Relaxed structures from a DFT study of these cases:
- solid Mo(C5H5)(CO)3H; molecular crystal, 4 formula units per primitive cell
- gaseous Mo(C5H5)(CO)3H; 4 formula units per primitive cell

They can include metastable forms, forms that only their symmetry keeps from distorting, and reference structures, such as a clean host or a free molecule. Many lattices were held, and may come from another functional.

The crystal (Mo(C5H5)(CO)3H), relaxed in rev-vdW-DF2 with the lattice free:
{"group": "P2_1/c", "cell": {"a": 11.052, "b": 7.583, "c": 11.495, "beta": 117.86}, "sites": [["C", "4e", 0.0503, 0.6314, 0.207], ["C", "4e", 0.1124, 0.5886, 0.3437], ["C", "4e", 0.1346, 0.7409, 0.6884], ["C", "4e", 0.1863, 0.2149, 0.6552], ["C", "4e", 0.2353, 0.691, 0.4095], ["C", "4e", 0.2484, 0.7035, 0.8133], ["C", "4e", 0.3534, 0.195, 0.8973], ["C", "4e", 0.4479, 0.5113, 0.2812], ["H", "4e", 0.0453, 0.0771, 0.3693], ["H", "4e", 0.0729, 0.0034, 0.8899], ["H", "4e", 0.1151, 0.6813, 0.5953], ["H", "4e", 0.269, 0.0017, 0.6183], ["H", "4e", 0.3052, 0.6899, 0.5146], ["H", "4e", 0.331, 0.6117, 0.8318], ["Mo", "4e", 0.2629, 0.0055, 0.7657], ["O", "4e", 0.1383, 0.1625, 0.087], ["O", "4e", 0.4057, 0.1908, 0.4725], ["O", "4e", 0.4435, 0.0246, 0.2119]]}

A free molecule (8 C, 6 H, 1 Mo and 3 O atoms), relaxed in rev-vdW-DF2:
18
pbc="F F F"
H 0.825 -1.416 -2.184
H 2.075 -1.66 0.202
H -1.824 -1.181 -1.721
H 0.182 -1.57 2.147
H -2.224 -1.27 0.948
H -0.988 1.523 -1.033
O 2.081 2.018 1.931
O -1.927 2.542 1.509
O 1.572 2.374 -2.084
C 1.324 1.488 1.22
C -1.179 1.842 0.951
C 1.002 1.737 -1.29
C 0.347 -1.408 -1.207
C 1.007 -1.528 0.051
C -1.052 -1.288 -0.964
C 0.007 -1.48 1.077
C -1.262 -1.331 0.445
Mo 0.033 0.605 0.004

A free molecule (8 C, 6 H, 1 Mo and 3 O atoms), relaxed in rev-vdW-DF2:
18
pbc="F F F"
H 1.458 2.045 -1.03
H 2.123 -0.514 -1.571
H -1.245 2.213 -0.991
H -0.15 -1.93 -1.903
H -2.241 -0.249 -1.531
H -1.503 0.295 1.427
O 2.341 -1.421 2.161
O -1.567 -2.537 1.884
O 0.274 2.014 2.883
C 1.456 -0.935 1.576
C -0.986 -1.635 1.426
C 0.162 1.205 2.049
C 0.762 1.226 -1.199
C 1.111 -0.123 -1.49
C -0.663 1.313 -1.17
C -0.087 -0.872 -1.66
C -1.189 0.012 -1.455
Mo -0.056 -0.108 0.594
